Relaxed point defects in SnRa2O4 (I4/mmm)

Each is one defect in a periodic cell, named by the atoms that it adds and removes. Nearby atoms may have rearranged, and its site needn't be the most stable one. Unless it was free, the lattice is the bulk crystal's, which may come from another functional.

One O vacancy (O35Ra18Sn9, charge +2), relaxed in r2SCAN:
62
Lattice="-6.3236 -6.3236 -6.8681 -6.3236 6.3236 -6.8681 6.3236 -6.3236 -6.8681" pbc="T T T"
O -4.226 -4.229 -15.819
Ra -2.142 -2.143 -15.77
Ra -2.1 -6.324 -15.744
Ra -6.323 -2.102 -15.745
O -4.228 -6.325 -13.756
O -6.323 -4.23 -13.756
Sn -4.215 -4.217 -13.752
O -2.105 -8.442 -13.745
Sn 0 -8.435 -13.727
O -2.105 -4.207 -13.746
Sn 0 -4.214 -13.727
O -8.439 -2.107 -13.745
O -4.207 -2.107 -13.745
Sn -8.434 -0.001 -13.727
Sn -4.213 -0.001 -13.727
O 0.001 -10.636 -13.58
O 0 -2.013 -13.581
O -10.634 -0.001 -13.582
O -2.013 -0.001 -13.58
O 0 -8.438 -11.676
Ra -2.109 -6.324 -11.734
O -4.192 -4.194 -11.687
O 0.001 -4.21 -11.677
Ra -2.194 -2.195 -11.736
Ra -6.322 -2.109 -11.734
O -8.437 -0.001 -11.676
O -4.21 0 -11.676
O -2.096 -2.097 -8.951
O 2.097 -2.097 -8.951
O -2.096 2.095 -8.951
O -2.199 -6.325 -8.907
O 2.201 -6.325 -8.907
Ra -4.181 -4.183 -8.901
Ra 0 -4.224 -8.877
Ra 4.182 -4.183 -8.901
O -6.324 -2.201 -8.906
Ra -4.223 -0.002 -8.876
O -6.323 2.199 -8.907
Ra -4.181 4.181 -8.901
Ra 0 -0.001 -8.782
O 0 -6.324 -6.895
O -2.116 -4.219 -6.878
O 2.117 -4.218 -6.878
O -4.218 -2.118 -6.878
Sn -2.107 -2.109 -6.884
O 0 -2.096 -6.889
Sn 2.108 -2.109 -6.884
O -6.323 -0.001 -6.894
O -2.095 -0.001 -6.888
O -4.218 2.116 -6.878
Sn -2.107 2.106 -6.884
Ra 0 -4.216 -4.866
Ra -4.128 -4.13 -4.868
Ra 4.13 -4.131 -4.869
Ra -4.214 -0.001 -4.866
Ra 0 -0.001 -4.897
Ra -4.129 4.129 -4.869
O -2.131 -2.131 -4.82
O 2.132 -2.132 -4.82
O -2.132 2.13 -4.819
O 0 -0.001 -2.225
Sn 0 -0.001 -0.248

One O vacancy (O35Ra18Sn9, charge +1, atomic moments summing to 0.6 μB), relaxed in r2SCAN:
62
Lattice="-6.3236 -6.3236 -6.8681 -6.3236 6.3236 -6.8681 6.3236 -6.3236 -6.8681" pbc="T T T"
Ra -2.102 -6.324 -15.75
O -4.23 -4.232 -15.82
Ra -6.323 -2.102 -15.751
Ra -2.115 -2.116 -15.745
O 0.001 -10.544 -13.672
O -2.113 -8.432 -13.746
O -4.236 -6.325 -13.745
O -6.323 -4.236 -13.744
Sn -4.219 -4.22 -13.75
O -2.113 -4.217 -13.746
O -8.43 -2.114 -13.745
O -4.216 -2.115 -13.745
O 0 -2.105 -13.673
O -10.542 -0.001 -13.67
O -2.104 -0.001 -13.67
O 0 -8.423 -11.673
Ra -2.106 -6.324 -11.731
O -4.201 -4.203 -11.679
O 0 -4.225 -11.674
Ra -2.178 -2.179 -11.746
Ra -6.323 -2.107 -11.73
O -8.42 -0.001 -11.673
O -4.227 0 -11.672
O -2.092 -2.094 -8.952
O 2.093 -2.094 -8.952
O -2.092 2.092 -8.952
O -2.141 -6.325 -8.931
O 2.142 -6.325 -8.931
Ra -4.208 -4.21 -8.877
Ra 0 -4.223 -8.883
Ra 4.209 -4.21 -8.877
O -6.323 -2.142 -8.931
Ra -4.221 -0.001 -8.882
O -6.323 2.14 -8.931
Ra -4.208 4.208 -8.877
Ra 0.001 -0.001 -8.799
Sn -2.1 -6.325 -6.869
O 0.001 -6.324 -6.889
Sn 2.101 -6.325 -6.869
O -2.106 -4.211 -6.877
O 2.107 -4.211 -6.877
Sn -6.323 -2.102 -6.869
O -4.21 -2.109 -6.878
Sn -2.104 -2.105 -6.881
O 0 -2.089 -6.877
Sn 2.105 -2.105 -6.882
O -6.323 -0.001 -6.886
O -2.087 -0.001 -6.877
Sn -6.323 2.099 -6.869
O -4.21 2.107 -6.878
Sn -2.104 2.103 -6.882
Ra 0 -4.219 -4.862
Ra -4.145 -4.147 -4.878
Ra 4.146 -4.146 -4.878
Ra -4.217 -0.001 -4.863
Ra 0 -0.001 -4.865
Ra -4.145 4.144 -4.878
O -2.122 -2.122 -4.811
O 2.122 -2.122 -4.811
O -2.122 2.121 -4.811
O 0.001 -0.001 -2.09
Sn 0.001 -0.001 -0.058

One Ra vacancy (O36Ra17Sn9, charge -2), loosely relaxed in r2SCAN:
62
Lattice="-6.3236 -6.3236 -6.8681 -6.3236 6.3236 -6.8681 6.3236 -6.3236 -6.8681" pbc="T T T"
O -4.086 -8.557 -15.803
O -4.089 -4.087 -15.799
Ra -2.164 -6.324 -15.733
Ra -6.329 -2.162 -15.735
Ra -10.526 -2.118 -15.749
Ra -2.115 -2.112 -15.746
Sn -4.23 -4.23 -13.76
O -2.093 -8.442 -13.702
O -4.127 -6.323 -13.7
O -0.001 -6.324 -13.716
O -2.094 -4.205 -13.702
O -6.324 -4.125 -13.7
O -8.441 -2.092 -13.702
O -4.209 -2.094 -13.702
O -6.323 0 -13.716
Ra -6.321 -6.324 -11.849
O 0.002 -0.001 -11.784
Ra -2.052 -10.594 -11.689
O 0.001 -8.453 -11.66
Ra -2.117 -6.326 -11.737
O -4.222 -4.219 -11.676
O -0.004 -4.192 -11.66
Ra -6.329 -2.116 -11.735
Ra -2.05 -2.049 -11.695
O -8.457 0.002 -11.661
O -4.193 -0.002 -11.662
O -2.079 -6.319 -8.945
O 2.079 -6.325 -8.946
Ra -4.214 -4.213 -8.874
Ra 0.004 -4.158 -8.865
Ra 4.21 -4.21 -8.881
O -2.239 -2.235 -8.935
O -6.321 -2.078 -8.945
Ra -4.16 0.009 -8.863
O -6.326 2.082 -8.945
O -2.233 2.233 -8.935
O -4.209 -6.325 -6.912
Sn -2.109 -6.323 -6.873
Sn 2.109 -6.323 -6.874
O 4.208 -6.323 -6.914
O -6.324 -4.208 -6.913
Sn -6.323 -2.109 -6.873
Sn -2.093 -2.093 -6.896
Sn 2.094 -2.093 -6.896
Sn -6.323 2.108 -6.873
Sn -2.095 2.095 -6.897
O -6.322 4.209 -6.914
O -2.117 -4.229 -6.836
O 2.118 -4.23 -6.836
O 0 -2.197 -6.833
O -4.229 -2.116 -6.834
O -2.196 0.001 -6.832
O -4.231 2.119 -6.833
Ra 0 -4.207 -4.868
Ra -4.21 0.004 -4.869
Ra -4.273 -4.27 -4.824
O -2.102 -2.1 -4.812
O 2.1 -2.102 -4.813
O -2.099 2.1 -4.813
Ra -4.27 4.267 -4.82
O 0.002 -0.004 -2.121
Sn -0.001 0.001 -0.066

One Sn vacancy (O36Ra18Sn8, charge -4), loosely relaxed in r2SCAN:
62
Lattice="-6.3236 -6.3236 -6.8681 -6.3236 6.3236 -6.8681 6.3236 -6.3236 -6.8681" pbc="T T T"
Ra -2.135 -6.324 -15.759
O -4.219 -4.22 -15.802
Ra -6.323 -2.137 -15.759
Ra -1.94 -1.945 -15.647
O -2.111 -8.395 -13.736
O -4.163 -6.325 -13.736
O -2.111 -4.255 -13.737
O -6.323 -4.165 -13.736
Sn -4.189 -4.191 -13.736
O -8.394 -2.113 -13.736
O -4.252 -2.113 -13.737
Sn -8.39 -0.001 -13.735
Ra -1.944 -1.945 -11.827
Ra -2.135 -6.325 -11.714
O -4.22 -4.22 -11.671
Ra -6.323 -2.135 -11.715
O 0.001 -8.343 -11.636
O 0 -4.306 -11.635
O -8.341 -0.001 -11.633
O -4.305 -0.001 -11.635
O 0 0 -11.207
O -6.323 -6.322 -9.399
O -2.018 -6.326 -8.969
O 2.019 -6.326 -8.971
O -6.325 -2.02 -8.971
O -6.322 2.016 -8.97
Ra 0.002 -4.19 -8.891
O -2.101 -2.105 -8.934
O 2.105 -2.105 -8.935
Ra -4.188 -0.003 -8.891
O -2.104 2.103 -8.934
Ra -4.381 -4.38 -8.776
Ra 4.38 -4.381 -8.777
Ra -4.38 4.375 -8.778
Ra 0.002 -0.002 -8.723
O -4.054 -6.325 -6.869
O 0 -6.325 -6.869
Sn 2.067 -6.325 -6.869
O 4.055 -6.325 -6.869
O -2.07 -4.213 -6.869
O 2.071 -4.212 -6.868
O -6.323 -4.056 -6.869
O 0.001 -2.161 -6.868
Sn -6.323 -2.068 -6.869
O -4.211 -2.07 -6.869
Sn -2.133 -2.135 -6.869
Sn 2.134 -2.134 -6.869
O -6.323 -0.001 -6.869
O -2.158 -0.001 -6.869
Sn -6.323 2.065 -6.869
O -4.211 2.068 -6.868
Sn -2.132 2.132 -6.868
O -6.323 4.053 -6.867
Ra -4.379 -4.382 -4.96
Ra 4.381 -4.381 -4.96
Ra 0.001 -0.002 -5.014
Ra -4.377 4.378 -4.96
Ra -0.001 -4.19 -4.846
O -2.103 -2.104 -4.803
O 2.104 -2.105 -4.803
Ra -4.187 -0.001 -4.846
O -2.102 2.103 -4.802

One interstitial O atom (O37Ra18Sn9, charge -2), relaxed in r2SCAN:
64
Lattice="-6.3236 -6.3236 -6.8681 -6.3236 6.3236 -6.8681 6.3236 -6.3236 -6.8681" pbc="T T T"
O -6.306 -6.313 -18.558
O -4.205 -8.416 -15.827
O -4.161 -4.216 -15.842
Ra -10.528 -2.1 -15.773
Ra -6.337 -2.1 -15.774
Ra -2.109 -6.325 -15.745
Ra -2.109 -2.107 -15.745
O -6.356 -4.216 -13.899
O -2.109 -8.472 -13.795
O -4.222 -6.33 -13.778
Sn -4.244 -4.216 -13.78
O -4.222 -2.103 -13.778
O -0.036 -10.54 -13.723
O -2.109 -4.216 -13.719
Sn -8.432 -0.025 -13.74
O -8.433 -2.138 -13.628
O -4.544 -4.216 -11.783
O 0.326 -4.216 -11.784
O 0.017 -8.442 -11.69
Ra -6.318 -6.312 -11.748
Ra -2.108 -6.259 -11.682
Ra -2.108 -2.173 -11.682
Ra -6.318 -2.12 -11.748
O -4.234 0.011 -11.69
O -8.432 0.052 -11.678
O -2.108 -4.216 -10.327
O 2.118 -6.34 -8.959
Ra -4.153 -4.216 -8.97
Ra -0.065 -4.216 -8.97
O -6.336 -2.093 -8.959
O -6.38 2.107 -8.974
O -2.108 2.108 -8.981
O -2.109 -6.644 -8.87
Ra 4.214 -4.216 -8.893
O -2.109 -1.789 -8.87
Ra -4.205 -0.009 -8.905
Ra -0.013 -0.009 -8.905
O -4.186 2.108 -7.031
O -4.221 -6.327 -6.872
O 0.003 -6.327 -6.873
Sn 2.109 -6.32 -6.89
O 4.215 -6.285 -6.926
O -2.109 -4.216 -6.932
O 2.142 -4.216 -6.856
Sn -6.327 -2.112 -6.89
O -4.221 -2.105 -6.872
Sn -2.109 -2.084 -6.872
O 0.003 -2.105 -6.873
Sn 2.109 -2.112 -6.89
O -6.319 -0.006 -6.91
Sn -6.298 2.107 -6.913
Sn -2.109 2.108 -6.891
O -6.319 4.22 -6.91
O -2.109 0.03 -6.76
Ra -4.216 -4.216 -4.906
Ra -0.002 -4.216 -4.906
Ra 4.215 -4.216 -4.891
Ra -4.222 0.012 -4.88
Ra -4.222 4.203 -4.88
O -2.109 -2.16 -4.81
O 2.089 -2.119 -4.822
O -2.109 2.108 -4.803
O -0.012 -0.016 -2.091
Sn -0.004 0.003 -0.022

One interstitial O atom (O37Ra18Sn9, charge -1, atomic moments summing to 0.9 μB), relaxed in r2SCAN:
64
Lattice="-6.3236 -6.3236 -6.8681 -6.3236 6.3236 -6.8681 6.3236 -6.3236 -6.8681" pbc="T T T"
O -8.433 -4.208 -15.854
O -4.205 -8.43 -15.827
Ra -2.109 -6.325 -15.767
O -4.179 -4.208 -15.841
Ra -10.539 -2.089 -15.774
Ra -6.326 -2.087 -15.774
Ra -2.109 -2.104 -15.756
O -6.349 -4.205 -13.865
O -2.109 -8.471 -13.802
O -4.223 -6.327 -13.781
Sn -8.432 -4.201 -13.779
Sn -4.239 -4.213 -13.782
O -4.218 -2.105 -13.783
O -0.042 -10.546 -13.713
O -2.109 -4.222 -13.72
O -8.432 -2.092 -13.746
Sn -4.204 -0.012 -13.743
Sn -0.013 -0.011 -13.743
Ra -2.109 -6.366 -11.781
Ra -6.32 -6.301 -11.762
O -4.447 -4.18 -11.765
O 0.229 -4.178 -11.765
Ra -6.327 -2.111 -11.76
O 0.002 -8.431 -11.695
O -8.432 -4.175 -11.699
Ra -2.109 -2.241 -11.673
O -8.432 0.041 -11.686
O -4.224 -0.017 -11.682
O 0.005 -0.018 -11.681
O -2.109 -4.442 -10.154
O -6.336 -2.107 -8.959
O -6.362 2.115 -8.973
O -2.11 -6.47 -8.935
O 2.13 -6.323 -8.949
Ra -4.281 -4.209 -8.901
Ra 0.064 -4.21 -8.902
Ra 4.216 -4.224 -8.891
O -2.108 -1.856 -8.91
Ra -4.205 -0.006 -8.908
Ra -0.013 -0.005 -8.908
O -4.192 2.119 -6.995
O -4.22 -6.315 -6.883
Sn -2.109 -6.305 -6.88
O 0.003 -6.314 -6.885
O 4.215 -6.331 -6.878
O -2.109 -4.202 -6.912
Sn -6.328 -2.112 -6.892
O -4.224 -2.106 -6.876
Sn -2.109 -2.086 -6.889
O 0.007 -2.106 -6.877
Sn 2.11 -2.112 -6.892
O -6.318 -0.003 -6.912
Sn -6.302 2.111 -6.914
O -6.324 4.219 -6.915
O 2.148 -4.222 -6.846
O -2.109 0.032 -6.803
Ra -4.218 -4.207 -4.889
Ra 0.001 -4.207 -4.89
Ra 4.215 -4.236 -4.88
Ra -4.222 0.021 -4.895
Ra -4.214 4.213 -4.892
O -2.108 -2.128 -4.823
O 2.103 -2.106 -4.827
O -0.022 0 -2.081

One interstitial Ra atom (O36Ra19Sn9, charge +2), loosely relaxed in r2SCAN:
64
Lattice="-6.3236 -6.3236 -6.8681 -6.3236 6.3236 -6.8681 6.3236 -6.3236 -6.8681" pbc="T T T"
O -6.299 -6.266 -18.572
O -4.161 -8.406 -15.819
Ra -2.108 -6.3 -15.771
Ra -2.108 -2.132 -15.771
Ra -6.298 -6.28 -15.741
O -4.081 -4.217 -15.725
Ra -6.296 -2.15 -15.742
O -2.108 -8.519 -13.811
O -6.305 -4.216 -13.775
O -0.087 -10.54 -13.716
O -4.19 -6.336 -13.707
O -0.028 -6.336 -13.707
Sn -4.187 -4.216 -13.656
Sn -0.031 -4.216 -13.657
O -8.432 -2.089 -13.749
O -4.19 -2.096 -13.706
O -0.028 -2.096 -13.706
O -2.109 -4.216 -13.326
Ra -2.108 -6.874 -11.859
Ra -2.109 -1.558 -11.861
Ra -10.497 -2.081 -11.779
Ra -6.368 -2.081 -11.779
O -8.432 0.132 -11.793
O 0.025 -8.49 -11.705
O -4.242 0.057 -11.704
O -4.396 -4.216 -11.594
O 0.179 -4.216 -11.595
Ra -2.106 -4.217 -10.33
O -2.11 -6.498 -9.058
O -2.109 -1.933 -9.06
O 2.164 -6.348 -8.95
O -6.38 -2.083 -8.951
O -2.109 2.107 -8.952
Ra 4.213 -4.217 -8.922
Ra -4.244 0.043 -8.872
O -6.46 2.106 -8.857
Ra -4.245 4.172 -8.872
Ra -4.761 -4.215 -8.794
Ra 0.542 -4.218 -8.798
O -2.108 -4.216 -7.317
Sn -2.109 -6.294 -6.994
Sn -2.109 -2.138 -6.996
O -4.228 -6.295 -6.948
O 0.01 -6.295 -6.948
Sn 2.094 -6.336 -6.893
O 4.215 -6.237 -6.942
Sn -6.311 -2.097 -6.894
O -4.228 -2.136 -6.949
O 0.011 -2.137 -6.949
Sn 2.095 -2.096 -6.894
O -2.109 -0.02 -6.881
O -4.236 2.107 -6.907
Sn -2.109 2.107 -6.893
O 2.192 -4.216 -6.847
Ra -4.191 -4.216 -4.883
Ra -0.026 -4.216 -4.88
Ra 4.215 -4.216 -4.869
O -2.108 -2.242 -4.927
Ra -4.173 -0.029 -4.91
Ra -0.045 -0.029 -4.912
O 2.082 -2.166 -4.837
O -2.109 2.107 -4.836
O -0.057 -0.025 -2.083
Sn 0.012 -0.013 -0.026

One interstitial Sn atom (O36Ra18Sn10, charge +4), loosely relaxed in r2SCAN:
64
Lattice="-6.3236 -6.3236 -6.8681 -6.3236 6.3236 -6.8681 6.3236 -6.3236 -6.8681" pbc="T T T"
O -6.249 -6.228 -18.613
Ra -2.108 -10.536 -15.817
Ra -2.108 -6.353 -15.739
Ra -6.262 -6.283 -15.725
O -4.085 -4.217 -15.714
Ra -6.262 -2.148 -15.728
Ra -2.11 -2.082 -15.738
O -2.109 -8.589 -13.876
O -8.432 -2.028 -13.896
O -4.198 -6.332 -13.686
O -0.019 -6.332 -13.686
O -6.277 -4.216 -13.688
Sn -4.189 -4.216 -13.682
Sn -0.029 -4.216 -13.681
O -4.199 -2.1 -13.686
O -0.019 -2.1 -13.686
Sn -8.432 0.019 -13.553
O -2.109 -4.217 -13.196
Ra -2.109 -7.006 -11.858
Ra -2.109 -1.427 -11.857
O 0.075 -8.528 -11.746
Ra -6.307 -6.327 -11.709
Ra -6.309 -2.103 -11.706
O -4.292 0.096 -11.746
O -8.433 -0.064 -11.556
O -4.108 -4.216 -11.546
O -0.111 -4.216 -11.546
Sn -2.11 -4.215 -10.966
O -2.11 -5.716 -9.611
O -2.108 -2.715 -9.61
O -6.274 -6.371 -8.959
O 2.058 -6.371 -8.96
O -6.272 -2.062 -8.96
O 2.055 -2.061 -8.96
Ra -4.281 0.039 -8.858
O -2.109 2.107 -8.932
Ra -4.279 4.175 -8.858
Ra -4.346 -4.215 -8.756
Ra 0.128 -4.218 -8.757
O -6.456 2.109 -8.844
O 4.215 -6.166 -7.009
O -2.109 -0.081 -7.026
Sn -6.273 -6.295 -6.935
O -4.131 -6.341 -6.947
O -0.087 -6.341 -6.949
Sn 2.055 -6.295 -6.936
O -6.305 -4.216 -6.892
O 2.087 -4.216 -6.892
Sn -6.273 -2.137 -6.937
O -4.13 -2.091 -6.948
O -0.087 -2.092 -6.948
Sn 2.056 -2.137 -6.937
Sn -2.109 2.108 -6.901
O -2.109 -4.216 -6.779
O -4.264 2.107 -6.819
Sn -2.109 -2.128 -6.684
Ra 4.215 -4.215 -4.923
O 2.03 -2.205 -4.878
O -2.108 2.107 -4.885
Ra -4.251 -4.215 -4.779
Ra 0.033 -4.219 -4.779
Ra -4.233 -0.005 -4.839
Ra -4.23 4.219 -4.838
O -2.107 -2.044 -4.687

One interstitial Sn atom (O36Ra18Sn10, charge +2), loosely relaxed in r2SCAN:
64
Lattice="-6.3236 -6.3236 -6.8681 -6.3236 6.3236 -6.8681 6.3236 -6.3236 -6.8681" pbc="T T T"
O -6.298 -6.206 -18.593
O -4.237 -8.401 -15.845
Ra -2.109 -6.353 -15.761
O -4.057 -4.216 -15.754
Ra -2.109 -2.079 -15.762
Ra -6.295 -6.296 -15.719
Ra -6.294 -2.135 -15.72
O -2.109 -8.537 -13.813
O -6.299 -4.216 -13.772
O -4.161 -6.339 -13.688
O -0.056 -6.339 -13.688
Sn -4.228 -4.216 -13.732
O -8.432 -2.124 -13.748
O -4.161 -2.094 -13.689
O -0.057 -2.093 -13.689
O -2.109 -4.216 -13.315
O 0.027 -8.55 -11.725
Ra -2.109 -7.074 -11.665
O -4.274 -4.214 -11.666
O 0.056 -4.215 -11.666
Ra -10.521 -2.09 -11.742
Ra -6.343 -2.089 -11.742
Ra -2.109 -1.36 -11.667
O -8.433 -0.008 -11.7
O -4.244 0.117 -11.725
Sn -2.109 -4.216 -11.228
O -2.11 -6.432 -8.963
O 2.087 -6.355 -8.978
O -6.304 -2.076 -8.978
O -2.107 -2 -8.963
O -2.108 2.108 -8.963
Ra 4.216 -4.216 -8.946
Ra -4.246 0.028 -8.851
O -6.484 2.108 -8.885
Ra -4.246 4.187 -8.851
Ra -4.266 -4.216 -8.804
Ra 0.048 -4.217 -8.804
Sn -6.286 -6.301 -6.935
O -4.21 -6.338 -6.892
Sn -2.109 -6.338 -6.9
O -0.008 -6.339 -6.893
Sn 2.068 -6.302 -6.935
O 4.214 -6.219 -6.945
O -6.304 -4.216 -6.95
O -2.109 -4.216 -6.913
O 2.087 -4.216 -6.95
Sn -6.286 -2.131 -6.935
O -4.21 -2.093 -6.893
Sn -2.109 -2.094 -6.9
O -0.007 -2.094 -6.892
Sn 2.069 -2.131 -6.935
O -2.109 0.015 -6.879
Sn -6.313 2.108 -6.864
O -4.241 2.107 -6.904
Sn -2.109 2.107 -6.891
Ra -4.175 -4.214 -4.86
Ra -0.044 -4.218 -4.859
Ra 4.215 -4.218 -4.927
O 2.079 -2.227 -4.857
Ra -4.197 -0.019 -4.872
Ra -0.02 -0.019 -4.873
O -2.108 -2.1 -4.832
O -2.109 2.108 -4.839
O 0.02 -0.032 -2.11

One interstitial Sn atom (O36Ra18Sn10, charge +3, atomic moments summing to 0.9 μB), relaxed in r2SCAN:
64
Lattice="-6.3236 -6.3236 -6.8681 -6.3236 6.3236 -6.8681 6.3236 -6.3236 -6.8681" pbc="T T T"
O -6.303 -6.299 -18.576
O -4.191 -8.409 -15.811
Ra -6.278 -6.287 -15.757
Ra -2.109 -6.315 -15.799
O -4.248 -4.216 -15.804
Ra -6.279 -2.144 -15.758
Ra -2.109 -2.118 -15.799
O -8.432 -2.05 -13.879
O -2.109 -8.49 -13.81
O -2.109 -4.217 -13.796
O -0.06 -10.54 -13.712
O -4.211 -6.313 -13.712
O -0.006 -6.313 -13.712
Sn -4.163 -4.216 -13.741
Sn -0.055 -4.216 -13.741
O -4.211 -2.12 -13.713
O -0.006 -2.12 -13.712
O -6.265 -4.216 -13.632
Ra -2.109 -6.733 -11.904
Ra -2.109 -1.701 -11.903
Ra -10.504 -2.062 -11.765
Ra -6.36 -2.062 -11.764
O 0.022 -8.457 -11.708
O -8.432 -0.024 -11.72
O -4.239 0.025 -11.708
O -3.904 -4.216 -11.542
O -0.313 -4.216 -11.542
Sn -2.109 -4.216 -10.316
O -2.11 -6.042 -9.111
O -2.108 -2.389 -9.109
O 2.133 -6.347 -8.942
Ra 4.215 -4.216 -8.914
O -6.35 -2.085 -8.943
Ra -4.263 0.036 -8.889
O -6.293 2.108 -8.936
O -2.108 2.108 -8.922
Ra -4.262 4.179 -8.89
Ra -4.63 -4.216 -8.753
Ra 0.412 -4.216 -8.754
O -2.109 -0.059 -7.01
O -4.207 -6.317 -6.938
Sn -2.109 -6.27 -6.917
O -0.011 -6.317 -6.939
Sn 2.097 -6.336 -6.89
O 4.215 -6.265 -6.941
O -2.109 -4.216 -6.882
Sn -2.109 -2.162 -6.916
Sn -6.314 -2.097 -6.891
O -4.207 -2.116 -6.938
O -0.011 -2.116 -6.939
Sn 2.097 -2.097 -6.891
Sn -2.109 2.108 -6.889
O 2.166 -4.216 -6.845
O -4.276 2.107 -6.764
Ra -4.205 -4.216 -4.853
Ra -0.013 -4.216 -4.852
Ra 4.215 -4.215 -4.87
O -2.109 -2.085 -4.851
Ra -4.18 -0.048 -4.897
Ra -0.038 -0.048 -4.897
O -2.109 2.108 -4.858
O 2.084 -2.133 -4.84
O -0.027 -0.024 -2.074
Sn 0.009 -0.012 -0.022

One interstitial Sn atom (O36Ra18Sn10, charge +1, atomic moments summing to 0.7 μB), loosely relaxed in r2SCAN:
64
Lattice="-6.3236 -6.3236 -6.8681 -6.3236 6.3236 -6.8681 6.3236 -6.3236 -6.8681" pbc="T T T"
O -6.237 -6.19 -18.591
O -4.235 -8.395 -15.846
O -4.109 -4.216 -15.773
Ra -6.281 -6.296 -15.699
Ra -2.109 -6.345 -15.721
Ra -6.281 -2.137 -15.699
Ra -2.109 -2.087 -15.722
O -2.109 -8.53 -13.806
O -6.322 -4.216 -13.807
O -4.188 -6.342 -13.704
O -0.029 -6.342 -13.704
Sn -4.245 -4.216 -13.746
O -8.432 -2.132 -13.727
O -4.19 -2.089 -13.706
O -0.028 -2.089 -13.706
Sn -8.432 -0.019 -13.741
O -2.109 -4.213 -13.509
O 0.091 -8.567 -11.723
O -4.369 -4.214 -11.71
O 0.152 -4.214 -11.71
Ra -10.529 -2.094 -11.733
Ra -6.336 -2.094 -11.733
O -8.432 -0.011 -11.682
O -4.305 0.133 -11.723
Ra -2.109 -7.202 -11.48
Ra -2.109 -1.249 -11.487
Sn -2.109 -4.214 -11.404
O 2.088 -6.361 -8.978
O -6.306 -2.071 -8.978
O -2.108 2.107 -8.981
O -2.11 -6.447 -8.91
Ra 4.215 -4.216 -8.94
O -2.108 -1.982 -8.909
O -6.431 2.108 -8.905
Ra -4.218 -4.216 -8.844
Ra 0.001 -4.215 -8.844
Ra -4.26 0.028 -8.83
Ra -4.26 4.187 -8.83
O -6.3 -4.216 -6.971
O 2.083 -4.216 -6.971
Sn -6.286 -6.302 -6.931
O -4.207 -6.336 -6.902
O -0.011 -6.336 -6.903
Sn 2.069 -6.302 -6.931
O 4.215 -6.227 -6.939
O -2.109 -4.216 -6.908
Sn -6.286 -2.13 -6.931
O -4.207 -2.096 -6.903
Sn -2.109 -2.088 -6.872
O -0.011 -2.096 -6.902
Sn 2.069 -2.13 -6.931
O -2.109 0.024 -6.858
Sn -6.296 2.108 -6.878
O -4.219 2.108 -6.939
Sn -2.109 2.108 -6.891
Ra -4.183 -4.216 -4.864
Ra -0.035 -4.217 -4.863
Ra 4.215 -4.218 -4.937
O 2.015 -2.244 -4.854
Ra -4.205 -0.014 -4.865
Ra -0.012 -0.014 -4.865
O -2.109 -2.097 -4.813
O -2.109 2.109 -4.831
O 0.019 -0.037 -2.11

O in place of one Ra atom (O37Ra17Sn9, charge -2), loosely relaxed in r2SCAN:
63
Lattice="-6.3236 -6.3236 -6.8681 -6.3236 6.3236 -6.8681 6.3236 -6.3236 -6.8681" pbc="T T T"
O -6.29 -6.284 -18.696
Ra -2.127 -10.504 -15.761
O -4.076 -8.536 -15.778
O -8.545 -4.08 -15.783
O -4.098 -4.096 -15.819
Ra -10.509 -2.12 -15.759
Ra -2.123 -2.117 -15.759
Ra -2.149 -6.326 -15.735
Ra -6.33 -2.143 -15.736
Sn -4.236 -4.23 -13.789
O -2.083 -4.234 -13.759
O -4.245 -2.077 -13.765
Sn -4.211 -8.404 -13.74
O -2.072 -8.428 -13.697
O -4.126 -6.316 -13.694
Sn -8.41 -4.208 -13.744
O -6.323 -4.121 -13.695
O -8.432 -2.07 -13.703
Ra -6.292 -6.288 -11.821
Ra -2.082 -2.067 -11.833
O 0.026 -8.453 -11.664
O -4.2 -8.41 -11.666
Ra -2.099 -6.314 -11.745
O -8.413 -4.202 -11.67
O -4.21 -4.201 -11.703
O 0.002 -4.199 -11.688
Ra -6.323 -2.092 -11.743
O -8.464 0.023 -11.662
O -4.198 0.009 -11.687
O -1.226 -1.36 -9.485
O -6.295 -6.289 -9.003
O 2.068 -6.279 -8.958
O -6.28 2.071 -8.956
O -2.081 -6.285 -8.945
Ra -4.233 -4.232 -8.896
Ra -0.002 -4.032 -8.886
O -2.257 -2.256 -8.868
O -6.291 -2.075 -8.947
Ra -4.051 0.008 -8.882
Sn -6.317 -6.31 -6.958
O 4.207 -6.307 -6.951
O -4.198 -6.309 -6.939
Sn -2.103 -6.296 -6.872
O -0.008 -6.295 -6.851
Sn 2.093 -6.293 -6.896
O -6.314 -4.191 -6.941
Sn -6.3 -2.096 -6.874
O -4.189 -2.124 -6.851
O -6.295 -0.001 -6.859
Sn -6.299 2.101 -6.894
O -6.317 4.214 -6.95
O -2.128 -4.187 -6.833
O 2.124 -4.204 -6.826
O -0.013 -2.191 -6.753
O -2.193 -0.009 -6.771
O -4.21 2.129 -6.827
Sn -2.087 -2.082 -6.737
Ra -4.29 -4.284 -4.804
Ra 4.303 -4.306 -4.813
Ra 0.033 -4.235 -4.844
Ra -4.24 0.041 -4.848
Ra -4.319 4.308 -4.811
O -2.118 -2.101 -4.706
